Relaxed structures from a DFT study of Ru(acac)2(CO)2 adsorbed on Ru(0001) precovered with 5.7 NH per nm²

They can include metastable forms and reference structures, such as a clean host or a free molecule. Learned potentials proposed many of the starting structures, and made any amorphous part.

A slab (H9N9Ru100), relaxed in rev-vdW-DF2 with the first 50 atoms held:
118
Lattice="13.5531 0 0 -6.7765 11.7373 0 0 0 22.5" pbc="T T F"
Ru 0 1.565 6
Ru 2.711 1.565 6
Ru 5.421 1.565 6
Ru 8.132 1.565 6
Ru 10.842 1.565 6
Ru -1.355 3.912 6
Ru 1.355 3.912 6
Ru 4.066 3.912 6
Ru 6.777 3.912 6
Ru 9.487 3.912 6
Ru -2.711 6.26 6
Ru 0 6.26 6
Ru 2.711 6.26 6
Ru 5.421 6.26 6
Ru 8.132 6.26 6
Ru -4.066 8.607 6
Ru -1.355 8.607 6
Ru 1.355 8.607 6
Ru 4.066 8.607 6
Ru 6.776 8.607 6
Ru -5.421 10.955 6
Ru -2.711 10.955 6
Ru 0 10.955 6
Ru 2.711 10.955 6
Ru 5.421 10.955 6
Ru 1.355 0.782 8.138
Ru 4.066 0.782 8.138
Ru 6.777 0.782 8.138
Ru 9.487 0.782 8.138
Ru 12.198 0.782 8.138
Ru 0 3.13 8.138
Ru 2.711 3.13 8.138
Ru 5.421 3.13 8.138
Ru 8.132 3.13 8.138
Ru 10.843 3.13 8.138
Ru -1.355 5.477 8.138
Ru 1.355 5.477 8.138
Ru 4.066 5.477 8.138
Ru 6.777 5.477 8.138
Ru 9.487 5.477 8.138
Ru -2.711 7.825 8.138
Ru 0 7.825 8.138
Ru 2.711 7.825 8.138
Ru 5.421 7.825 8.138
Ru 8.132 7.825 8.138
Ru -4.066 10.172 8.138
Ru -1.355 10.172 8.138
Ru 1.355 10.172 8.138
Ru 4.066 10.172 8.138
Ru 6.777 10.172 8.138
Ru 5.411 1.563 10.248
Ru 1.364 3.923 10.249
Ru 4.068 3.911 10.243
Ru -0.016 1.555 10.284
Ru 2.733 1.561 10.295
Ru 8.149 1.552 10.287
Ru 10.848 1.551 10.263
Ru -1.353 3.913 10.282
Ru 6.773 3.931 10.291
Ru 9.503 3.923 10.278
Ru -2.713 6.242 10.289
Ru 2.699 6.242 10.293
Ru 5.431 6.247 10.251
Ru 0.011 6.259 10.259
Ru 8.13 6.251 10.259
Ru -4.073 8.618 10.287
Ru -1.336 8.609 10.288
Ru 1.342 8.611 10.278
Ru 4.071 8.626 10.286
Ru 6.783 8.605 10.282
Ru -5.416 10.934 10.279
Ru -2.713 10.961 10.257
Ru 0.001 10.95 10.282
Ru 2.72 10.963 10.263
Ru 5.413 10.956 10.263
Ru 1.364 0.775 12.312
Ru 8.134 3.139 12.313
Ru -2.709 7.824 12.312
Ru 2.706 7.818 12.313
Ru 6.807 0.808 12.377
Ru 0.013 3.09 12.377
Ru 2.714 3.14 12.372
Ru 5.415 3.122 12.37
Ru 10.85 3.201 12.407
Ru 9.567 5.431 12.417
Ru -1.439 5.453 12.407
Ru 4.077 5.469 12.373
Ru 5.384 7.836 12.378
Ru 0.003 7.914 12.417
Ru 8.16 7.907 12.406
Ru -4.139 10.125 12.417
Ru -1.292 10.108 12.407
Ru 1.292 10.139 12.406
Ru 6.842 10.129 12.407
Ru 4.064 0.822 12.486
Ru 9.426 0.797 12.492
Ru 12.245 0.829 12.489
Ru 1.394 5.46 12.484
Ru 6.746 5.45 12.487
Ru 4.089 10.109 12.489
N -0.066 6.319 13.606
N 8.219 6.287 13.609
N -2.727 10.867 13.609
N 5.508 1.621 13.683
N 10.822 1.673 13.669
N 1.367 3.812 13.682
N 5.333 6.301 13.681
N 2.628 10.878 13.667
N 5.532 10.917 13.668
H -0.105 6.311 14.631
H 8.23 6.324 14.634
H -2.704 10.84 14.634
H 5.531 1.621 14.708
H 10.826 1.682 14.695
H 1.35 3.795 14.707
H 5.32 6.325 14.706
H 2.62 10.878 14.693
H 5.534 10.912 14.695

A slab (H9N9Ru100), relaxed in rev-vdW-DF2 with the first 50 atoms held:
118
Lattice="13.5531 0 0 -6.7765 11.7373 0 0 0 22.5" pbc="T T F"
Ru 0 1.565 6
Ru 2.711 1.565 6
Ru 5.421 1.565 6
Ru 8.132 1.565 6
Ru 10.842 1.565 6
Ru -1.355 3.912 6
Ru 1.355 3.912 6
Ru 4.066 3.912 6
Ru 6.777 3.912 6
Ru 9.487 3.912 6
Ru -2.711 6.26 6
Ru 0 6.26 6
Ru 2.711 6.26 6
Ru 5.421 6.26 6
Ru 8.132 6.26 6
Ru -4.066 8.607 6
Ru -1.355 8.607 6
Ru 1.355 8.607 6
Ru 4.066 8.607 6
Ru 6.776 8.607 6
Ru -5.421 10.955 6
Ru -2.711 10.955 6
Ru 0 10.955 6
Ru 2.711 10.955 6
Ru 5.421 10.955 6
Ru 1.355 0.782 8.138
Ru 4.066 0.782 8.138
Ru 6.777 0.782 8.138
Ru 9.487 0.782 8.138
Ru 12.198 0.782 8.138
Ru 0 3.13 8.138
Ru 2.711 3.13 8.138
Ru 5.421 3.13 8.138
Ru 8.132 3.13 8.138
Ru 10.843 3.13 8.138
Ru -1.355 5.477 8.138
Ru 1.355 5.477 8.138
Ru 4.066 5.477 8.138
Ru 6.777 5.477 8.138
Ru 9.487 5.477 8.138
Ru -2.711 7.825 8.138
Ru 0 7.825 8.138
Ru 2.711 7.825 8.138
Ru 5.421 7.825 8.138
Ru 8.132 7.825 8.138
Ru -4.066 10.172 8.138
Ru -1.355 10.172 8.138
Ru 1.355 10.172 8.138
Ru 4.066 10.172 8.138
Ru 6.777 10.172 8.138
Ru -0.004 1.55 10.277
Ru 2.729 1.55 10.29
Ru 5.409 1.561 10.253
Ru 8.145 1.551 10.287
Ru 10.847 1.556 10.262
Ru -1.351 3.927 10.279
Ru 1.361 3.92 10.263
Ru 4.068 3.914 10.254
Ru 6.769 3.931 10.29
Ru 9.5 3.933 10.279
Ru -2.704 6.241 10.268
Ru 0.002 6.246 10.256
Ru 2.709 6.241 10.289
Ru 5.428 6.246 10.255
Ru 8.131 6.245 10.271
Ru -4.064 8.615 10.287
Ru -1.342 8.608 10.283
Ru 1.347 8.615 10.278
Ru 4.076 8.625 10.291
Ru 6.778 8.61 10.28
Ru -5.418 10.946 10.279
Ru -2.714 10.961 10.254
Ru 0.003 10.952 10.284
Ru 2.721 10.962 10.261
Ru 5.413 10.956 10.261
Ru 1.364 0.825 12.328
Ru 0.04 3.098 12.321
Ru 2.666 3.148 12.333
Ru 8.142 3.149 12.317
Ru 2.716 7.834 12.312
Ru 6.806 0.804 12.378
Ru 5.425 3.128 12.373
Ru 10.847 3.137 12.371
Ru 1.445 5.42 12.402
Ru 4.009 5.432 12.4
Ru -2.702 7.837 12.376
Ru 5.389 7.849 12.381
Ru 0.035 7.918 12.409
Ru 8.132 7.915 12.408
Ru -4.13 10.121 12.414
Ru -1.298 10.101 12.407
Ru 1.287 10.144 12.409
Ru 6.846 10.129 12.411
Ru 4.061 0.808 12.48
Ru 9.44 0.82 12.494
Ru 12.246 0.831 12.493
Ru -1.351 5.439 12.478
Ru 6.743 5.441 12.485
Ru 9.506 5.435 12.499
Ru 4.086 10.116 12.485
N 0.122 6.289 13.595
N 5.302 6.285 13.645
N 8.114 6.311 13.64
N -2.729 10.864 13.616
N 5.494 1.619 13.673
N 10.841 1.67 13.7
N -2.687 6.301 13.683
N 2.626 10.896 13.658
N 5.535 10.917 13.665
H 0.134 6.311 14.62
H -2.713 10.832 14.641
H 5.523 1.617 14.698
H 10.842 1.667 14.726
H -2.696 6.339 14.709
H 5.286 6.299 14.67
H 8.112 6.366 14.666
H 2.618 10.9 14.684
H 5.536 10.917 14.691

A slab (H9N9Ru100), relaxed in rev-vdW-DF2 with the first 50 atoms held:
118
Lattice="13.5531 0 0 -6.7765 11.7373 0 0 0 22.5" pbc="T T F"
Ru 0 1.565 6
Ru 2.711 1.565 6
Ru 5.421 1.565 6
Ru 8.132 1.565 6
Ru 10.842 1.565 6
Ru -1.355 3.912 6
Ru 1.355 3.912 6
Ru 4.066 3.912 6
Ru 6.777 3.912 6
Ru 9.487 3.912 6
Ru -2.711 6.26 6
Ru 0 6.26 6
Ru 2.711 6.26 6
Ru 5.421 6.26 6
Ru 8.132 6.26 6
Ru -4.066 8.607 6
Ru -1.355 8.607 6
Ru 1.355 8.607 6
Ru 4.066 8.607 6
Ru 6.776 8.607 6
Ru -5.421 10.955 6
Ru -2.711 10.955 6
Ru 0 10.955 6
Ru 2.711 10.955 6
Ru 5.421 10.955 6
Ru 1.355 0.782 8.138
Ru 4.066 0.782 8.138
Ru 6.777 0.782 8.138
Ru 9.487 0.782 8.138
Ru 12.198 0.782 8.138
Ru 0 3.13 8.138
Ru 2.711 3.13 8.138
Ru 5.421 3.13 8.138
Ru 8.132 3.13 8.138
Ru 10.843 3.13 8.138
Ru -1.355 5.477 8.138
Ru 1.355 5.477 8.138
Ru 4.066 5.477 8.138
Ru 6.777 5.477 8.138
Ru 9.487 5.477 8.138
Ru -2.711 7.825 8.138
Ru 0 7.825 8.138
Ru 2.711 7.825 8.138
Ru 5.421 7.825 8.138
Ru 8.132 7.825 8.138
Ru -4.066 10.172 8.138
Ru -1.355 10.172 8.138
Ru 1.355 10.172 8.138
Ru 4.066 10.172 8.138
Ru 6.777 10.172 8.138
Ru 5.414 1.561 10.243
Ru 1.368 3.917 10.249
Ru 4.066 3.907 10.244
Ru 9.493 3.918 10.247
Ru 5.427 6.251 10.246
Ru -0.007 1.564 10.281
Ru 2.734 1.565 10.301
Ru 8.137 1.565 10.266
Ru 10.853 1.56 10.293
Ru -1.351 3.907 10.283
Ru 6.784 3.929 10.298
Ru -2.724 6.238 10.297
Ru 2.697 6.241 10.292
Ru 0.009 6.253 10.26
Ru 8.138 6.25 10.26
Ru -4.069 8.622 10.277
Ru -1.339 8.611 10.287
Ru 1.344 8.612 10.276
Ru 4.071 8.634 10.288
Ru 6.782 8.611 10.28
Ru -5.421 10.933 10.287
Ru 0.002 10.947 10.29
Ru 2.719 10.95 10.259
Ru 5.415 10.942 10.256
Ru -2.713 10.962 10.258
Ru 1.38 0.776 12.316
Ru -2.718 7.809 12.313
Ru 2.706 7.818 12.315
Ru 6.803 0.823 12.38
Ru 9.447 0.783 12.382
Ru 12.228 0.874 12.418
Ru -0.051 3.058 12.415
Ru 2.723 3.14 12.376
Ru 5.419 3.123 12.372
Ru 8.146 3.1 12.379
Ru 10.914 3.084 12.415
Ru -1.385 5.487 12.382
Ru 4.069 5.47 12.367
Ru 5.379 7.837 12.376
Ru -0.003 7.909 12.418
Ru 8.157 7.904 12.402
Ru -4.138 10.123 12.415
Ru -1.292 10.108 12.408
Ru 1.285 10.136 12.414
Ru 6.845 10.125 12.411
Ru 4.063 0.821 12.486
Ru 1.387 5.474 12.485
Ru 6.727 5.481 12.484
Ru 9.53 5.472 12.476
Ru 4.086 10.133 12.483
N -0.051 6.33 13.634
N 8.16 6.342 13.646
N -2.728 10.865 13.608
N 2.637 10.948 13.638
N 5.526 10.998 13.624
N 5.493 1.621 13.686
N 1.35 3.809 13.655
N 9.53 3.817 13.652
N 5.305 6.308 13.685
H -2.706 10.841 14.633
H 5.541 11.032 14.649
H 5.522 1.618 14.711
H 1.321 3.785 14.68
H 9.512 3.803 14.677
H -0.082 6.324 14.659
H 5.284 6.33 14.71
H 8.127 6.366 14.671
H 2.624 10.982 14.663

A slab (H9N9Ru100), relaxed in rev-vdW-DF2 with the first 50 atoms held:
118
Lattice="13.5531 0 0 -6.7765 11.7373 0 0 0 22.5" pbc="T T F"
Ru 0 1.565 6
Ru 2.711 1.565 6
Ru 5.421 1.565 6
Ru 8.132 1.565 6
Ru 10.842 1.565 6
Ru -1.355 3.912 6
Ru 1.355 3.912 6
Ru 4.066 3.912 6
Ru 6.777 3.912 6
Ru 9.487 3.912 6
Ru -2.711 6.26 6
Ru 0 6.26 6
Ru 2.711 6.26 6
Ru 5.421 6.26 6
Ru 8.132 6.26 6
Ru -4.066 8.607 6
Ru -1.355 8.607 6
Ru 1.355 8.607 6
Ru 4.066 8.607 6
Ru 6.776 8.607 6
Ru -5.421 10.955 6
Ru -2.711 10.955 6
Ru 0 10.955 6
Ru 2.711 10.955 6
Ru 5.421 10.955 6
Ru 1.355 0.782 8.138
Ru 4.066 0.782 8.138
Ru 6.777 0.782 8.138
Ru 9.487 0.782 8.138
Ru 12.198 0.782 8.138
Ru 0 3.13 8.138
Ru 2.711 3.13 8.138
Ru 5.421 3.13 8.138
Ru 8.132 3.13 8.138
Ru 10.843 3.13 8.138
Ru -1.355 5.477 8.138
Ru 1.355 5.477 8.138
Ru 4.066 5.477 8.138
Ru 6.777 5.477 8.138
Ru 9.487 5.477 8.138
Ru -2.711 7.825 8.138
Ru 0 7.825 8.138
Ru 2.711 7.825 8.138
Ru 5.421 7.825 8.138
Ru 8.132 7.825 8.138
Ru -4.066 10.172 8.138
Ru -1.355 10.172 8.138
Ru 1.355 10.172 8.138
Ru 4.066 10.172 8.138
Ru 6.777 10.172 8.138
Ru 5.415 1.554 10.25
Ru -1.34 8.606 10.248
Ru 0 10.952 10.246
Ru -0.003 1.54 10.3
Ru 2.713 1.557 10.254
Ru 8.14 1.552 10.291
Ru 10.845 1.554 10.268
Ru -1.365 3.917 10.278
Ru 1.367 3.926 10.285
Ru 4.067 3.913 10.28
Ru 6.777 3.939 10.289
Ru 9.504 3.923 10.28
Ru 2.711 6.241 10.286
Ru 5.434 6.248 10.262
Ru -2.709 6.254 10.294
Ru 0.006 6.269 10.26
Ru 8.127 6.256 10.253
Ru -4.069 8.595 10.265
Ru 1.336 8.599 10.284
Ru 4.078 8.619 10.292
Ru 6.778 8.602 10.289
Ru -5.431 10.952 10.264
Ru -2.702 10.973 10.297
Ru 2.715 10.961 10.253
Ru 5.42 10.959 10.251
Ru -0.007 3.113 12.315
Ru 8.138 3.131 12.314
Ru 2.693 7.834 12.316
Ru -4.108 10.154 12.321
Ru 1.348 0.769 12.383
Ru 6.766 0.774 12.37
Ru 5.463 3.143 12.378
Ru 2.683 3.21 12.408
Ru 10.843 3.215 12.412
Ru -1.412 5.413 12.409
Ru 1.435 5.43 12.415
Ru 4.003 5.437 12.414
Ru 9.565 5.444 12.413
Ru -2.731 7.855 12.38
Ru 5.393 7.858 12.388
Ru 8.175 7.912 12.411
Ru 6.847 10.133 12.41
Ru -1.342 10.174 12.376
Ru 1.363 10.188 12.361
Ru 4.09 0.77 12.49
Ru 9.43 0.789 12.493
Ru 12.252 0.803 12.486
Ru 6.75 5.441 12.488
Ru 0.016 7.865 12.488
Ru 4.063 10.104 12.5
N 2.638 1.61 13.638
N 0.023 6.17 13.609
N 5.317 6.293 13.649
N 8.211 6.288 13.609
N 5.518 1.605 13.681
N 10.836 1.673 13.656
N -1.423 8.665 13.677
N 2.634 10.89 13.706
N 5.521 10.889 13.669
H -0.001 6.141 14.634
H 8.229 6.338 14.634
H 2.632 1.645 14.663
H 5.53 1.627 14.707
H 10.832 1.676 14.682
H 5.294 6.322 14.674
H -1.459 8.66 14.702
H 2.63 10.886 14.732
H 5.527 10.879 14.695

A slab (C12H23N9O6Ru101), relaxed in rev-vdW-DF2 with the first 50 atoms held:
151
Lattice="13.5531 0 0 -6.7765 11.7373 0 0 0 27.5" pbc="T T F"
Ru 0 1.565 6
Ru 2.711 1.565 6
Ru 5.421 1.565 6
Ru 8.132 1.565 6
Ru 10.842 1.565 6
Ru -1.355 3.912 6
Ru 1.355 3.912 6
Ru 4.066 3.912 6
Ru 6.777 3.912 6
Ru 9.487 3.912 6
Ru -2.711 6.26 6
Ru 0 6.26 6
Ru 2.711 6.26 6
Ru 5.421 6.26 6
Ru 8.132 6.26 6
Ru -4.066 8.607 6
Ru -1.355 8.607 6
Ru 1.355 8.607 6
Ru 4.066 8.607 6
Ru 6.776 8.607 6
Ru -5.421 10.955 6
Ru -2.711 10.955 6
Ru 0 10.955 6
Ru 2.711 10.955 6
Ru 5.421 10.955 6
Ru 1.355 0.782 8.138
Ru 4.066 0.782 8.138
Ru 6.777 0.782 8.138
Ru 9.487 0.782 8.138
Ru 12.198 0.782 8.138
Ru 0 3.13 8.138
Ru 2.711 3.13 8.138
Ru 5.421 3.13 8.138
Ru 8.132 3.13 8.138
Ru 10.843 3.13 8.138
Ru -1.355 5.477 8.138
Ru 1.355 5.477 8.138
Ru 4.066 5.477 8.138
Ru 6.777 5.477 8.138
Ru 9.487 5.477 8.138
Ru -2.711 7.825 8.138
Ru 0 7.825 8.138
Ru 2.711 7.825 8.138
Ru 5.421 7.825 8.138
Ru 8.132 7.825 8.138
Ru -4.066 10.172 8.138
Ru -1.355 10.172 8.138
Ru 1.355 10.172 8.138
Ru 4.066 10.172 8.138
Ru 6.777 10.172 8.138
Ru -0.016 1.551 10.247
Ru 8.136 6.238 10.23
Ru -2.699 10.983 10.225
Ru 5.394 10.964 10.234
Ru 10.846 1.549 10.306
Ru 2.716 1.561 10.251
Ru 5.423 1.569 10.278
Ru 8.132 1.571 10.275
Ru -1.358 3.906 10.264
Ru 1.357 3.924 10.297
Ru 4.095 3.919 10.289
Ru 6.782 3.925 10.28
Ru 9.494 3.912 10.264
Ru 2.712 6.248 10.253
Ru 5.433 6.238 10.259
Ru -2.711 6.252 10.263
Ru 0.012 6.253 10.251
Ru -4.06 8.617 10.289
Ru -1.357 8.611 10.253
Ru 1.346 8.593 10.3
Ru 4.065 8.621 10.272
Ru 6.788 8.607 10.285
Ru -0.009 10.934 10.284
Ru -5.427 10.958 10.287
Ru 2.712 10.953 10.281
Ru 4.024 0.766 12.338
Ru 6.774 0.757 12.326
Ru 2.729 3.119 12.34
Ru 10.832 3.172 12.334
Ru 1.397 10.131 12.344
Ru 1.352 0.839 12.359
Ru 9.437 0.776 12.431
Ru -0.006 3.114 12.355
Ru 8.147 3.149 12.382
Ru -1.426 5.411 12.387
Ru 1.335 5.441 12.449
Ru 4.08 5.47 12.445
Ru 9.545 5.49 12.361
Ru -2.689 7.808 12.365
Ru 5.402 7.828 12.362
Ru 2.711 7.894 12.405
Ru 4.037 10.121 12.391
Ru 12.204 0.787 12.478
Ru 5.441 3.066 12.522
Ru 6.777 5.485 12.45
Ru -0.013 7.844 12.473
Ru 8.173 7.894 12.466
Ru 6.816 10.105 12.468
Ru -4.137 10.181 12.492
Ru -1.367 10.173 12.454
N -0.083 6.173 13.64
N 8.229 6.241 13.64
N 2.699 6.285 13.635
N 0.06 1.63 13.692
N 5.425 6.306 13.666
N -1.391 8.611 13.696
N 5.365 10.882 13.661
N -2.736 11.054 13.669
N 8.128 9.384 13.811
C 4.453 2.889 14.166
O 6.883 0.653 14.432
O 7.955 3.238 14.483
C 8.171 0.241 14.552
C 9.256 1.158 14.621
C 9.145 2.597 14.563
O 3.302 3.028 14.573
H 0.123 1.628 14.717
H -0.098 6.185 14.666
H 8.199 6.222 14.667
H 2.708 6.291 14.662
H 5.402 6.321 14.692
H -1.426 8.618 14.723
H 0.968 9.832 14.68
H 5.411 10.854 14.686
H -2.696 11.128 14.693
H 8.119 9.376 14.837
H 10.168 4.449 15.041
H 10.182 0.781 15.062
H 11.225 3.008 15.075
C 1.529 10.628 15.211
Ru 6.18 2.469 15.304
C 10.211 3.382 15.293
H 2.577 10.314 15.297
C 5.741 4.046 16.101
O 4.718 1.319 16.208
H 1.071 10.705 16.217
H 10.012 3.258 16.375
O 5.508 5.073 16.61
O 7.517 1.941 16.835
H -3.339 10.85 16.998
C 4.849 0.698 17.319
H 2.74 0.589 17.682
C -3.161 11.662 17.723
C 7.226 1.258 17.875
C 5.982 0.666 18.148
H 9.216 0.614 18.33
H -3.07 11.226 18.724
C 8.366 1.085 18.848
H 5.896 0.102 19.076
H 8.704 2.073 19.192
H 8.087 0.475 19.715

A slab (C12H23N9O6Ru101), relaxed in rev-vdW-DF2 with the first 50 atoms held:
151
Lattice="13.5531 0 0 -6.7765 11.7373 0 0 0 27.5" pbc="T T F"
Ru 0 1.565 6
Ru 2.711 1.565 6
Ru 5.421 1.565 6
Ru 8.132 1.565 6
Ru 10.842 1.565 6
Ru -1.355 3.912 6
Ru 1.355 3.912 6
Ru 4.066 3.912 6
Ru 6.777 3.912 6
Ru 9.487 3.912 6
Ru -2.711 6.26 6
Ru 0 6.26 6
Ru 2.711 6.26 6
Ru 5.421 6.26 6
Ru 8.132 6.26 6
Ru -4.066 8.607 6
Ru -1.355 8.607 6
Ru 1.355 8.607 6
Ru 4.066 8.607 6
Ru 6.776 8.607 6
Ru -5.421 10.955 6
Ru -2.711 10.955 6
Ru 0 10.955 6
Ru 2.711 10.955 6
Ru 5.421 10.955 6
Ru 1.355 0.782 8.138
Ru 4.066 0.782 8.138
Ru 6.777 0.782 8.138
Ru 9.487 0.782 8.138
Ru 12.198 0.782 8.138
Ru 0 3.13 8.138
Ru 2.711 3.13 8.138
Ru 5.421 3.13 8.138
Ru 8.132 3.13 8.138
Ru 10.843 3.13 8.138
Ru -1.355 5.477 8.138
Ru 1.355 5.477 8.138
Ru 4.066 5.477 8.138
Ru 6.777 5.477 8.138
Ru 9.487 5.477 8.138
Ru -2.711 7.825 8.138
Ru 0 7.825 8.138
Ru 2.711 7.825 8.138
Ru 5.421 7.825 8.138
Ru 8.132 7.825 8.138
Ru -4.066 10.172 8.138
Ru -1.355 10.172 8.138
Ru 1.355 10.172 8.138
Ru 4.066 10.172 8.138
Ru 6.777 10.172 8.138
Ru 5.42 1.55 10.25
Ru 10.848 1.556 10.248
Ru 6.795 3.924 10.245
Ru 2.712 6.239 10.244
Ru -4.066 8.602 10.244
Ru -2.705 10.943 10.241
Ru 5.439 10.955 10.222
Ru -0.021 1.569 10.296
Ru 2.722 1.58 10.251
Ru 8.125 1.567 10.256
Ru -1.331 3.913 10.254
Ru 1.365 3.913 10.272
Ru 4.073 3.928 10.276
Ru 9.509 3.91 10.273
Ru -0.003 6.246 10.284
Ru 5.405 6.25 10.289
Ru -2.711 6.259 10.266
Ru 8.138 6.258 10.271
Ru -1.374 8.625 10.31
Ru 1.369 8.617 10.29
Ru 4.062 8.6 10.282
Ru 6.782 8.612 10.252
Ru -5.404 10.949 10.289
Ru 2.713 10.946 10.296
Ru -0.011 10.963 10.261
Ru 1.343 0.799 12.341
Ru 9.496 0.829 12.348
Ru 5.455 3.06 12.28
Ru -0.055 7.805 12.333
Ru 5.519 7.811 12.32
Ru 6.781 10.164 12.345
Ru 4.048 0.788 12.411
Ru 6.79 0.801 12.406
Ru 0.068 3.116 12.388
Ru 2.725 3.127 12.438
Ru 8.095 3.128 12.379
Ru 1.323 5.464 12.36
Ru 6.801 5.493 12.422
Ru 9.486 5.451 12.375
Ru 8.059 7.825 12.379
Ru 2.697 7.896 12.438
Ru -4.099 10.145 12.44
Ru 12.204 0.735 12.475
Ru 10.845 3.092 12.468
Ru 4.121 5.428 12.468
Ru -1.303 5.494 12.483
Ru -2.7 7.809 12.496
Ru -1.339 10.146 12.486
Ru 1.427 10.133 12.474
Ru 4.042 10.107 12.499
N 2.651 6.269 13.571
N 10.786 1.517 13.694
N -1.248 3.88 13.654
N -2.728 6.207 13.689
N -4.177 8.569 13.669
N 5.507 10.86 13.692
N -2.745 10.973 13.653
N 0.072 10.972 13.663
N 2.72 9.367 13.81
C 2.91 1.737 13.916
O 6.085 2.46 14.234
O 1.929 1.119 14.434
C 7.302 3.159 14.415
O 4.71 4.931 14.444
C 7.172 4.617 14.533
C 5.999 5.423 14.549
H 2.736 6.194 14.594
H 10.828 1.489 14.72
H -1.222 3.851 14.68
H -2.722 6.189 14.716
H -4.162 8.581 14.696
H 5.538 10.877 14.717
H -2.795 11.079 14.676
H 0.041 11.052 14.687
H 2.703 9.352 14.836
H 5.306 7.454 14.885
H 8.054 5.105 14.959
Ru 4.165 3.002 15.12
H 8.373 1.445 15.176
C 6.017 6.724 15.319
H 7.015 7.181 15.318
C 8.18 2.492 15.456
H 9.145 3.015 15.531
C 2.598 3.596 15.849
O 4.15 1.138 16.053
O 1.624 4.01 16.336
H 7.686 2.507 16.444
H 5.697 6.519 16.358
O 5.316 3.708 16.726
H -1.787 10.539 17.001
C 4.559 0.891 17.241
H -3.449 10.896 17.505
C -2.398 11.186 17.651
C 5.508 3.119 17.841
C 5.145 1.795 18.139
H 7.152 4.345 18.456
H -2.109 11.01 18.694
C 6.214 3.955 18.879
H 5.398 1.419 19.129
H 5.587 4.823 19.132
H 6.433 3.39 19.792

A slab (C12H23N9O6Ru101), relaxed in rev-vdW-DF2 with the first 50 atoms held:
151
Lattice="13.5531 0 0 -6.7765 11.7373 0 0 0 27.5" pbc="T T F"
Ru 0 1.565 6
Ru 2.711 1.565 6
Ru 5.421 1.565 6
Ru 8.132 1.565 6
Ru 10.842 1.565 6
Ru -1.355 3.912 6
Ru 1.355 3.912 6
Ru 4.066 3.912 6
Ru 6.777 3.912 6
Ru 9.487 3.912 6
Ru -2.711 6.26 6
Ru 0 6.26 6
Ru 2.711 6.26 6
Ru 5.421 6.26 6
Ru 8.132 6.26 6
Ru -4.066 8.607 6
Ru -1.355 8.607 6
Ru 1.355 8.607 6
Ru 4.066 8.607 6
Ru 6.776 8.607 6
Ru -5.421 10.955 6
Ru -2.711 10.955 6
Ru 0 10.955 6
Ru 2.711 10.955 6
Ru 5.421 10.955 6
Ru 1.355 0.782 8.138
Ru 4.066 0.782 8.138
Ru 6.777 0.782 8.138
Ru 9.487 0.782 8.138
Ru 12.198 0.782 8.138
Ru 0 3.13 8.138
Ru 2.711 3.13 8.138
Ru 5.421 3.13 8.138
Ru 8.132 3.13 8.138
Ru 10.843 3.13 8.138
Ru -1.355 5.477 8.138
Ru 1.355 5.477 8.138
Ru 4.066 5.477 8.138
Ru 6.777 5.477 8.138
Ru 9.487 5.477 8.138
Ru -2.711 7.825 8.138
Ru 0 7.825 8.138
Ru 2.711 7.825 8.138
Ru 5.421 7.825 8.138
Ru 8.132 7.825 8.138
Ru -4.066 10.172 8.138
Ru -1.355 10.172 8.138
Ru 1.355 10.172 8.138
Ru 4.066 10.172 8.138
Ru 6.777 10.172 8.138
Ru -0.011 1.538 10.231
Ru 2.709 1.556 10.246
Ru -2.712 6.246 10.245
Ru 8.135 6.242 10.228
Ru 2.721 6.27 10.248
Ru -2.7 10.971 10.227
Ru 5.392 10.961 10.234
Ru 5.422 1.57 10.285
Ru 8.134 1.576 10.276
Ru 10.858 1.556 10.309
Ru -1.356 3.899 10.264
Ru 1.346 3.914 10.293
Ru 4.093 3.925 10.292
Ru 6.777 3.923 10.277
Ru 9.503 3.907 10.257
Ru 5.428 6.239 10.26
Ru 0.006 6.258 10.278
Ru -4.072 8.623 10.268
Ru -1.357 8.616 10.253
Ru 1.369 8.602 10.254
Ru 4.062 8.615 10.275
Ru 6.79 8.603 10.289
Ru 0 10.943 10.271
Ru -5.415 10.957 10.292
Ru 2.706 10.955 10.278
Ru 4.018 0.77 12.349
Ru 6.784 0.762 12.324
Ru 2.756 3.088 12.338
Ru 10.795 3.169 12.336
Ru 9.48 5.471 12.328
Ru -2.635 7.757 12.326
Ru 1.358 10.099 12.329
Ru 1.342 0.845 12.352
Ru 9.45 0.787 12.421
Ru 8.167 3.147 12.408
Ru 4.061 5.477 12.442
Ru 6.786 5.495 12.45
Ru 5.393 7.835 12.374
Ru -0.072 7.913 12.399
Ru 2.685 7.874 12.398
Ru 4.044 10.131 12.384
Ru -1.34 10.172 12.373
Ru 12.2 0.778 12.477
Ru 5.435 3.065 12.525
Ru -0.015 3.172 12.453
Ru 1.315 5.434 12.457
Ru -1.324 5.523 12.548
Ru 8.179 7.894 12.473
Ru 6.826 10.11 12.469
Ru -4.104 10.171 12.491
N 2.662 6.293 13.641
N -2.65 10.995 13.645
N 0.051 1.595 13.688
N 8.228 6.244 13.656
N 5.415 6.297 13.659
N 5.368 10.875 13.666
N 0.017 4.651 13.785
N -1.381 7.16 13.764
N -5.408 9.389 13.807
C 4.444 2.879 14.169
O 6.888 0.664 14.435
C 9.113 2.653 14.532
O 7.905 3.273 14.497
C 8.18 0.277 14.566
C 9.25 1.208 14.604
O 3.284 3.017 14.561
H 0.095 1.599 14.714
H 8.187 6.223 14.683
H 2.694 6.289 14.668
H 5.402 6.318 14.685
H 0.976 9.877 14.7
H 5.41 10.855 14.692
H -2.593 11.116 14.663
H 0.062 4.64 14.811
H -1.376 7.175 14.788
H 8.132 9.375 14.833
H 10.183 0.852 15.049
H 11.191 3.093 15.027
H 10.109 4.518 15.028
C 1.559 10.666 15.219
Ru 6.154 2.467 15.312
C 10.174 3.449 15.265
H 2.609 10.35 15.272
C 5.685 4.032 16.12
O 4.716 1.269 16.188
H 1.131 10.739 16.238
H 9.996 3.304 16.349
O 5.431 5.053 16.629
O 7.499 1.958 16.844
H -3.047 10.545 16.955
C 4.879 0.59 17.261
H 2.767 0.236 17.386
C -3.072 11.441 17.599
C 7.225 1.233 17.861
C 6.008 0.576 18.097
H 9.241 0.684 18.325
H -3.054 11.11 18.644
C 8.358 1.086 18.846
H -0.834 11.705 18.998
H 8.635 2.078 19.233
H 8.101 0.429 19.684
